Relaxed structures from a DFT study of the reaction GeCl2(g) → GeCl2* (addition to dangling bonds; the Ge atom bridges the two sites) at the two atoms of one dimer (bare Ge and bare Ge) on otherwise Cl-covered Si(001)-2×1

They can include metastable forms and reference structures, such as a clean host or a free molecule. Learned potentials proposed many of the starting structures, and made any amorphous part.

A slab (Cl14Ge2H32Si110), relaxed in r2SCAN+rVV10 with the first 64 atoms held:
158
Lattice="15.3748 0 0 0 15.3748 0 0 0 27.5" pbc="T T F"
H 1.922 0.789 6
H 5.766 0.789 6
H 9.609 0.789 6
H 13.453 0.789 6
H 1.922 3.055 6
H 5.766 3.055 6
H 9.609 3.055 6
H 13.453 3.055 6
H 1.922 4.633 6
H 5.766 4.633 6
H 9.609 4.633 6
H 13.453 4.633 6
H 1.922 6.899 6
H 5.766 6.899 6
H 9.609 6.899 6
H 13.453 6.899 6
H 1.922 8.476 6
H 5.766 8.476 6
H 9.609 8.476 6
H 13.453 8.476 6
H 1.922 10.742 6
H 5.766 10.742 6
H 9.609 10.742 6
H 13.453 10.742 6
H 1.922 12.32 6
H 5.766 12.32 6
H 9.609 12.32 6
H 13.453 12.32 6
H 1.922 14.586 6
H 5.766 14.586 6
H 9.609 14.586 6
H 13.453 14.586 6
Si 1.922 1.922 6.968
Si 5.766 1.922 6.968
Si 9.609 1.922 6.968
Si 13.453 1.922 6.968
Si 1.922 5.766 6.968
Si 5.766 5.766 6.968
Si 9.609 5.766 6.968
Si 13.453 5.766 6.968
Si 1.922 9.609 6.968
Si 5.766 9.609 6.968
Si 9.609 9.609 6.968
Si 13.453 9.609 6.968
Si 1.922 13.453 6.968
Si 5.766 13.453 6.968
Si 9.609 13.453 6.968
Si 13.453 13.453 6.968
Si 0 1.922 8.327
Si 3.844 1.922 8.327
Si 7.687 1.922 8.327
Si 11.531 1.922 8.327
Si 0 5.766 8.327
Si 3.844 5.766 8.327
Si 7.687 5.766 8.327
Si 11.531 5.766 8.327
Si 0 9.609 8.327
Si 3.844 9.609 8.327
Si 7.687 9.609 8.327
Si 11.531 9.609 8.327
Si 0 13.453 8.327
Si 3.844 13.453 8.327
Si 7.687 13.453 8.327
Si 11.531 13.453 8.327
Si 3.873 0 9.682
Si 7.656 0 9.685
Si 11.559 0 9.685
Si 15.342 0 9.685
Si 3.88 3.844 9.685
Si 7.657 3.844 9.685
Si 11.562 3.843 9.682
Si 15.346 3.843 9.683
Si 3.879 7.687 9.684
Si 7.653 7.687 9.685
Si 11.556 7.687 9.683
Si 15.346 7.688 9.683
Si 3.88 11.53 9.686
Si 7.657 11.531 9.685
Si 11.563 11.532 9.682
Si 15.347 11.532 9.683
Si 1.921 0 10.963
Si 9.607 0 10.969
Si 1.925 3.843 10.962
Si 9.612 3.841 10.962
Si 1.924 7.687 10.961
Si 9.606 7.687 10.967
Si 1.925 11.532 10.962
Si 9.613 11.533 10.962
Si 5.763 0 11.117
Si 13.449 0 11.121
Si 13.453 3.84 11.115
Si 5.769 3.851 11.126
Si 5.764 7.687 11.127
Si 13.449 7.687 11.111
Si 5.769 11.524 11.126
Si 13.453 11.535 11.115
Si 1.921 1.922 12.285
Si 9.604 1.923 12.29
Si 1.925 5.765 12.283
Si 9.571 5.763 12.29
Si 1.926 9.609 12.283
Si 9.571 9.611 12.29
Si 1.921 13.453 12.285
Si 9.604 13.452 12.29
Si 5.763 1.922 12.513
Si 13.449 1.922 12.519
Si 5.786 5.77 12.531
Si 13.458 5.767 12.505
Si 5.787 9.605 12.532
Si 13.459 9.608 12.505
Si 5.763 13.453 12.513
Si 13.449 13.453 12.519
Si 0.092 1.921 13.765
Si 3.75 1.922 13.766
Si 7.772 1.925 13.77
Si 11.433 1.92 13.773
Si 11.445 5.72 13.752
Si 0.095 5.764 13.762
Si 3.756 5.767 13.763
Si 7.785 5.839 13.815
Si 7.786 9.535 13.815
Si 0.095 9.61 13.761
Si 3.756 9.608 13.763
Si 11.446 9.656 13.753
Si 7.772 13.45 13.77
Si 0.092 13.453 13.765
Si 3.75 13.453 13.766
Si 11.434 13.456 13.773
Ge 10.462 7.689 14.674
Si 0.711 0 14.979
Si 3.13 0 14.979
Si 8.39 0 14.98
Si 10.81 0.001 14.984
Si 0.712 3.843 14.977
Si 3.131 3.846 14.977
Si 10.78 3.832 14.98
Si 8.362 3.867 14.963
Si 0.707 7.687 14.974
Si 3.13 7.688 14.977
Si 0.712 11.532 14.977
Si 3.131 11.529 14.977
Si 8.362 11.508 14.963
Si 10.781 11.543 14.981
Ge 8.096 7.688 15.435
Cl 0.005 -0.001 16.913
Cl 3.832 0.001 16.915
Cl 7.69 -0.001 16.917
Cl 11.513 0.001 16.92
Cl 0.004 3.844 16.911
Cl 3.827 3.845 16.915
Cl 7.679 3.869 16.91
Cl 11.492 3.895 16.915
Cl 3.853 7.688 16.907
Cl 15.336 7.687 16.898
Cl 0.005 11.529 16.911
Cl 3.827 11.532 16.915
Cl 7.678 11.504 16.911
Cl 11.493 11.481 16.915

A slab (Cl16Ge3H32Si110), relaxed in r2SCAN+rVV10 with the first 64 atoms held:
161
Lattice="15.3748 0 0 0 15.3748 0 0 0 27.5" pbc="T T F"
H 1.922 0.789 6
H 5.766 0.789 6
H 9.609 0.789 6
H 13.453 0.789 6
H 1.922 3.055 6
H 5.766 3.055 6
H 9.609 3.055 6
H 13.453 3.055 6
H 1.922 4.633 6
H 5.766 4.633 6
H 9.609 4.633 6
H 13.453 4.633 6
H 1.922 6.899 6
H 5.766 6.899 6
H 9.609 6.899 6
H 13.453 6.899 6
H 1.922 8.476 6
H 5.766 8.476 6
H 9.609 8.476 6
H 13.453 8.476 6
H 1.922 10.742 6
H 5.766 10.742 6
H 9.609 10.742 6
H 13.453 10.742 6
H 1.922 12.32 6
H 5.766 12.32 6
H 9.609 12.32 6
H 13.453 12.32 6
H 1.922 14.586 6
H 5.766 14.586 6
H 9.609 14.586 6
H 13.453 14.586 6
Si 1.922 1.922 6.968
Si 5.766 1.922 6.968
Si 9.609 1.922 6.968
Si 13.453 1.922 6.968
Si 1.922 5.766 6.968
Si 5.766 5.766 6.968
Si 9.609 5.766 6.968
Si 13.453 5.766 6.968
Si 1.922 9.609 6.968
Si 5.766 9.609 6.968
Si 9.609 9.609 6.968
Si 13.453 9.609 6.968
Si 1.922 13.453 6.968
Si 5.766 13.453 6.968
Si 9.609 13.453 6.968
Si 13.453 13.453 6.968
Si 0 1.922 8.327
Si 3.844 1.922 8.327
Si 7.687 1.922 8.327
Si 11.531 1.922 8.327
Si 0 5.766 8.327
Si 3.844 5.766 8.327
Si 7.687 5.766 8.327
Si 11.531 5.766 8.327
Si 0 9.609 8.327
Si 3.844 9.609 8.327
Si 7.687 9.609 8.327
Si 11.531 9.609 8.327
Si 0 13.453 8.327
Si 3.844 13.453 8.327
Si 7.687 13.453 8.327
Si 11.531 13.453 8.327
Si 3.876 0 9.685
Si 7.659 0 9.686
Si 11.561 0.001 9.686
Si 15.344 0 9.683
Si 3.876 3.843 9.684
Si 7.661 3.843 9.684
Si 11.565 3.841 9.681
Si 15.342 3.843 9.682
Si 3.872 7.688 9.683
Si 7.662 7.688 9.682
Si 11.565 7.69 9.683
Si 15.34 7.687 9.682
Si 3.875 11.531 9.686
Si 7.658 11.531 9.686
Si 11.555 11.53 9.688
Si 15.339 11.531 9.683
Si 9.609 0.002 10.972
Si 1.921 3.84 10.958
Si 9.615 3.843 10.963
Si 1.919 7.686 10.959
Si 9.611 7.693 10.962
Si 1.919 11.531 10.96
Si 9.602 11.526 10.978
Si 1.922 15.373 10.963
Si 5.768 0 11.122
Si 13.454 0 11.118
Si 5.77 3.843 11.118
Si 13.452 3.845 11.117
Si 5.768 7.691 11.111
Si 13.454 7.687 11.121
Si 5.768 11.532 11.123
Si 13.449 11.528 11.118
Si 1.921 1.92 12.284
Si 9.613 1.927 12.295
Si 1.918 5.761 12.277
Si 9.663 5.77 12.275
Si 1.913 9.609 12.281
Si 9.629 9.6 12.307
Si 1.922 13.451 12.286
Si 9.613 13.454 12.295
Si 5.766 1.924 12.52
Si 13.451 1.923 12.513
Si 5.763 5.775 12.507
Si 13.43 5.761 12.516
Si 5.76 9.603 12.52
Si 13.426 9.611 12.515
Si 5.769 13.453 12.523
Si 13.454 13.453 12.512
Si 7.806 5.743 13.711
Si 0.08 5.76 13.747
Si 0.091 1.921 13.765
Si 3.749 1.92 13.766
Si 7.779 1.923 13.779
Si 11.443 1.928 13.775
Si 3.746 5.762 13.759
Si 11.441 5.851 13.804
Si 11.435 9.526 13.8
Si 0.076 9.613 13.752
Si 3.741 9.606 13.764
Si 7.773 9.642 13.78
Si 0.092 13.451 13.766
Si 3.751 13.45 13.768
Si 7.783 13.463 13.778
Si 11.447 13.452 13.773
Si 8.432 3.86 14.947
Ge 8.669 7.68 14.867
Si 10.861 11.499 14.949
Si 0.711 -0.001 14.979
Si 8.412 0.007 14.99
Si 10.831 0.002 14.984
Si 0.707 3.847 14.973
Si 3.126 3.843 14.974
Si 10.854 3.879 14.957
Si 0.683 7.685 14.956
Si 3.1 7.68 14.96
Si 0.709 11.525 14.977
Si 3.129 11.527 14.978
Si 8.442 11.548 14.977
Si 3.13 15.373 14.98
Ge 11.183 7.69 15.433
Cl 0.01 0 16.915
Cl 7.71 0.03 16.929
Cl 11.529 -0.001 16.922
Cl 0.01 3.848 16.911
Cl 3.83 3.843 16.913
Cl 11.521 3.872 16.911
Cl 7.648 4.047 16.872
Cl 3.788 7.652 16.905
Cl 15.33 7.682 16.886
Cl 0.013 11.525 16.915
Cl 3.85 11.512 16.909
Cl 7.771 11.492 16.931
Cl 11.534 11.484 16.904
Cl 3.836 15.372 16.915
Ge 8.028 7.421 17.305
Cl 9.483 6.628 18.643
Cl 6.666 8.42 18.609

A slab (Cl16Ge3H32Si110), relaxed in r2SCAN+rVV10 with the first 64 atoms held:
161
Lattice="15.3748 0 0 0 15.3748 0 0 0 27.5" pbc="T T F"
H 1.922 0.789 6
H 5.766 0.789 6
H 9.609 0.789 6
H 13.453 0.789 6
H 1.922 3.055 6
H 5.766 3.055 6
H 9.609 3.055 6
H 13.453 3.055 6
H 1.922 4.633 6
H 5.766 4.633 6
H 9.609 4.633 6
H 13.453 4.633 6
H 1.922 6.899 6
H 5.766 6.899 6
H 9.609 6.899 6
H 13.453 6.899 6
H 1.922 8.476 6
H 5.766 8.476 6
H 9.609 8.476 6
H 13.453 8.476 6
H 1.922 10.742 6
H 5.766 10.742 6
H 9.609 10.742 6
H 13.453 10.742 6
H 1.922 12.32 6
H 5.766 12.32 6
H 9.609 12.32 6
H 13.453 12.32 6
H 1.922 14.586 6
H 5.766 14.586 6
H 9.609 14.586 6
H 13.453 14.586 6
Si 1.922 1.922 6.968
Si 5.766 1.922 6.968
Si 9.609 1.922 6.968
Si 13.453 1.922 6.968
Si 1.922 5.766 6.968
Si 5.766 5.766 6.968
Si 9.609 5.766 6.968
Si 13.453 5.766 6.968
Si 1.922 9.609 6.968
Si 5.766 9.609 6.968
Si 9.609 9.609 6.968
Si 13.453 9.609 6.968
Si 1.922 13.453 6.968
Si 5.766 13.453 6.968
Si 9.609 13.453 6.968
Si 13.453 13.453 6.968
Si 0 1.922 8.327
Si 3.844 1.922 8.327
Si 7.687 1.922 8.327
Si 11.531 1.922 8.327
Si 0 5.766 8.327
Si 3.844 5.766 8.327
Si 7.687 5.766 8.327
Si 11.531 5.766 8.327
Si 0 9.609 8.327
Si 3.844 9.609 8.327
Si 7.687 9.609 8.327
Si 11.531 9.609 8.327
Si 0 13.453 8.327
Si 3.844 13.453 8.327
Si 7.687 13.453 8.327
Si 11.531 13.453 8.327
Si 3.875 0 9.683
Si 7.661 0.001 9.688
Si 11.56 0 9.687
Si 15.342 0 9.687
Si 3.876 3.842 9.681
Si 7.653 3.84 9.679
Si 11.557 3.843 9.684
Si 15.342 3.843 9.683
Si 3.877 7.687 9.682
Si 7.652 7.69 9.682
Si 11.556 7.688 9.682
Si 15.346 7.689 9.682
Si 3.879 11.532 9.683
Si 7.666 11.531 9.689
Si 11.561 11.531 9.687
Si 15.343 11.531 9.687
Si 9.613 0.002 10.977
Si 1.922 3.84 10.958
Si 9.603 3.841 10.96
Si 1.924 7.687 10.96
Si 9.604 7.695 10.959
Si 1.925 11.532 10.96
Si 9.619 11.526 10.98
Si 1.922 15.373 10.963
Si 5.766 0 11.118
Si 13.449 0 11.124
Si 5.766 3.843 11.114
Si 13.448 3.843 11.118
Si 5.763 7.687 11.119
Si 13.45 7.693 11.11
Si 5.771 11.53 11.117
Si 13.449 11.531 11.125
Si 1.924 1.92 12.284
Si 9.61 1.93 12.3
Si 1.924 5.761 12.277
Si 9.548 5.769 12.266
Si 1.93 9.61 12.28
Si 9.589 9.598 12.309
Si 1.923 13.451 12.286
Si 9.609 13.452 12.3
Si 5.767 1.923 12.512
Si 13.452 1.925 12.523
Si 5.785 5.759 12.509
Si 13.456 5.776 12.505
Si 5.793 9.612 12.512
Si 13.457 9.602 12.523
Si 5.767 13.453 12.512
Si 13.449 13.453 12.526
Si 11.407 5.749 13.695
Si 3.764 5.759 13.744
Si 3.77 9.615 13.749
Si 0.096 1.92 13.766
Si 3.753 1.922 13.765
Si 7.775 1.928 13.775
Si 11.443 1.927 13.791
Si 0.096 5.764 13.76
Si 7.77 5.85 13.795
Si 7.781 9.528 13.798
Si 0.104 9.606 13.765
Si 11.444 9.638 13.785
Si 7.773 13.45 13.775
Si 0.095 13.45 13.768
Si 3.753 13.451 13.766
Si 11.437 13.46 13.788
Si 10.779 3.876 14.94
Ge 10.536 7.674 14.861
Si 3.134 -0.001 14.979
Si 8.386 0.002 14.985
Si 10.806 0.007 14.996
Si 0.716 3.843 14.974
Si 3.135 3.848 14.973
Si 8.357 3.882 14.953
Si 0.753 7.681 14.959
Si 3.167 7.686 14.951
Si 0.717 11.527 14.978
Si 3.136 11.525 14.976
Si 8.358 11.497 14.953
Si 10.778 11.541 14.987
Si 0.715 15.373 14.98
Ge 8.026 7.69 15.423
Cl 3.834 0.001 16.915
Cl 7.686 0 16.923
Cl 11.503 0.033 16.937
Cl 0.006 3.841 16.911
Cl 3.832 3.851 16.911
Cl 7.691 3.875 16.908
Cl 11.556 4.131 16.873
Cl 0.09 7.653 16.911
Cl 3.896 7.684 16.88
Cl 3.833 11.525 16.914
Cl 7.681 11.48 16.906
Cl 11.454 11.457 16.939
Cl 15.371 11.514 16.91
Cl 0.007 15.372 16.915
Ge 11.155 7.325 17.295
Cl 9.643 6.652 18.636
Cl 12.572 8.242 18.603

A slab (Cl16Ge3H32Si110), relaxed in r2SCAN+rVV10 with the first 64 atoms held:
161
Lattice="15.3748 0 0 0 15.3748 0 0 0 27.5" pbc="T T F"
H 1.922 0.789 6
H 5.766 0.789 6
H 9.609 0.789 6
H 13.453 0.789 6
H 1.922 3.055 6
H 5.766 3.055 6
H 9.609 3.055 6
H 13.453 3.055 6
H 1.922 4.633 6
H 5.766 4.633 6
H 9.609 4.633 6
H 13.453 4.633 6
H 1.922 6.899 6
H 5.766 6.899 6
H 9.609 6.899 6
H 13.453 6.899 6
H 1.922 8.476 6
H 5.766 8.476 6
H 9.609 8.476 6
H 13.453 8.476 6
H 1.922 10.742 6
H 5.766 10.742 6
H 9.609 10.742 6
H 13.453 10.742 6
H 1.922 12.32 6
H 5.766 12.32 6
H 9.609 12.32 6
H 13.453 12.32 6
H 1.922 14.586 6
H 5.766 14.586 6
H 9.609 14.586 6
H 13.453 14.586 6
Si 1.922 1.922 6.968
Si 5.766 1.922 6.968
Si 9.609 1.922 6.968
Si 13.453 1.922 6.968
Si 1.922 5.766 6.968
Si 5.766 5.766 6.968
Si 9.609 5.766 6.968
Si 13.453 5.766 6.968
Si 1.922 9.609 6.968
Si 5.766 9.609 6.968
Si 9.609 9.609 6.968
Si 13.453 9.609 6.968
Si 1.922 13.453 6.968
Si 5.766 13.453 6.968
Si 9.609 13.453 6.968
Si 13.453 13.453 6.968
Si 0 1.922 8.327
Si 3.844 1.922 8.327
Si 7.687 1.922 8.327
Si 11.531 1.922 8.327
Si 0 5.766 8.327
Si 3.844 5.766 8.327
Si 7.687 5.766 8.327
Si 11.531 5.766 8.327
Si 0 9.609 8.327
Si 3.844 9.609 8.327
Si 7.687 9.609 8.327
Si 11.531 9.609 8.327
Si 0 13.453 8.327
Si 3.844 13.453 8.327
Si 7.687 13.453 8.327
Si 11.531 13.453 8.327
Si 3.876 0 9.686
Si 7.659 0 9.686
Si 11.559 0.001 9.687
Si 15.344 0 9.683
Si 3.876 3.843 9.684
Si 7.661 3.843 9.684
Si 11.565 3.84 9.68
Si 15.342 3.843 9.682
Si 3.872 7.688 9.683
Si 7.662 7.688 9.682
Si 11.566 7.69 9.682
Si 15.34 7.687 9.682
Si 3.875 11.531 9.686
Si 7.657 11.531 9.686
Si 11.555 11.531 9.688
Si 15.34 11.532 9.683
Si 9.608 0.002 10.974
Si 1.921 3.84 10.958
Si 9.616 3.842 10.961
Si 1.919 7.686 10.96
Si 9.612 7.694 10.96
Si 1.919 11.531 10.961
Si 9.601 11.527 10.978
Si 1.922 15.372 10.963
Si 5.769 0 11.123
Si 13.453 0 11.118
Si 5.77 3.843 11.117
Si 13.452 3.845 11.117
Si 5.768 7.692 11.111
Si 13.455 7.687 11.121
Si 5.769 11.532 11.124
Si 13.449 11.529 11.118
Si 1.92 1.92 12.284
Si 9.611 1.929 12.297
Si 1.918 5.761 12.277
Si 9.666 5.769 12.27
Si 1.913 9.609 12.281
Si 9.629 9.6 12.306
Si 1.921 13.451 12.286
Si 9.612 13.454 12.297
Si 5.766 1.924 12.521
Si 13.451 1.923 12.512
Si 5.764 5.775 12.506
Si 13.431 5.761 12.513
Si 5.762 9.603 12.521
Si 13.426 9.611 12.514
Si 5.769 13.453 12.524
Si 13.453 13.453 12.512
Si 7.809 5.746 13.705
Si 0.08 5.76 13.748
Si 0.091 1.921 13.765
Si 3.748 1.92 13.766
Si 7.777 1.925 13.783
Si 11.443 1.929 13.776
Si 3.747 5.762 13.758
Si 11.443 5.85 13.8
Si 11.435 9.527 13.797
Si 0.075 9.612 13.752
Si 3.742 9.606 13.764
Si 7.774 9.64 13.781
Si 0.091 13.451 13.766
Si 3.75 13.45 13.768
Si 7.783 13.462 13.782
Si 11.447 13.451 13.774
Si 8.434 3.867 14.944
Ge 8.673 7.677 14.868
Si 10.861 11.498 14.95
Si 0.71 -0.001 14.979
Si 8.412 0.008 14.993
Si 10.832 0.002 14.985
Si 0.708 3.847 14.972
Si 3.126 3.843 14.974
Si 10.856 3.881 14.955
Si 0.684 7.685 14.957
Si 3.1 7.68 14.958
Si 0.708 11.525 14.977
Si 3.128 11.527 14.978
Si 8.442 11.545 14.979
Si 3.129 15.373 14.98
Ge 11.188 7.69 15.428
Cl 0.009 0 16.915
Cl 7.712 0.031 16.932
Cl 11.529 0 16.923
Cl 0.01 3.847 16.91
Cl 3.832 3.842 16.912
Cl 11.523 3.875 16.91
Cl 7.652 4.079 16.872
Cl 3.781 7.651 16.904
Cl 15.34 7.681 16.89
Cl 0.013 11.526 16.915
Cl 3.85 11.512 16.91
Cl 7.769 11.477 16.934
Cl 11.536 11.483 16.904
Cl 3.836 15.372 16.915
Ge 8.042 7.386 17.305
Cl 9.526 6.632 18.633
Cl 6.66 8.345 18.618
